Computed properties of Mg4P2Se (P4/mmm)

Mg4P2Se was built from Mg4As2Se (P4/mmm; itself a randomly generated crystal) by replacing As by P.

Method
Our DFT code relaxed the cell in LDA, with our DFT code's soft PAW datasets, plane waves to 420 eV, Gaussian smearing of 0.1 eV. A copy was also relaxed with the machine-learned potential PET-OMat-S and PBEsol (VASP).

Computing times, on virtual CPUs of a shared Intel Xeon (Granite Rapids) server
Method | k-points | One run
LDA (our DFT code) | 7×7×7 | 39 s on 1 CPU
PBEsol (VASP) | 7×7×7 | not given
r2SCAN (VASP) | 7×7×7 | not given
PET-OMat-S | n/a | under 1 s on 1 CPU
One run is the wall time to compute the 7-atom cell from scratch, at fixed geometry with those k-points, plus any analysis of its bands, orbitals and charges, which differs between methods.

The density of states is a broadened average over interpolated bands, and can be 20% or more from the value at the Fermi level itself. LDA: This metal's phonons change too much with the k-mesh or smearing to give. The formation energy's elemental references include orthorhombic P.

Structure
Tetragonal, P4/mmm (No. 123), with a = 5.273 Å, c = 5.183 Å
Mg 2f (0, 1/2, 0), 1d (1/2, 1/2, 1/2), 1b (0, 0, 1/2)
P 2e (0, 1/2, 1/2)
Se 1c (1/2, 1/2, 0)

Stability
At 0 K, LDA finds no imaginary vibration at the zone centre, though PET-OMat-S finds almost no stiffness against one strain.

Properties
Property | LDA | PET-OMat-S | PBEsol
Formation energy (eV/atom) | −0.537 | −0.507 | −0.516
Volume per atom (Å³) | 20.59 | 21.80 | 21.18
Density of states at E_F (states/eV per atom) | 0.43 | n/a | 0.43

It has no band gap in LDA, and the states at the Fermi level are mainly P p.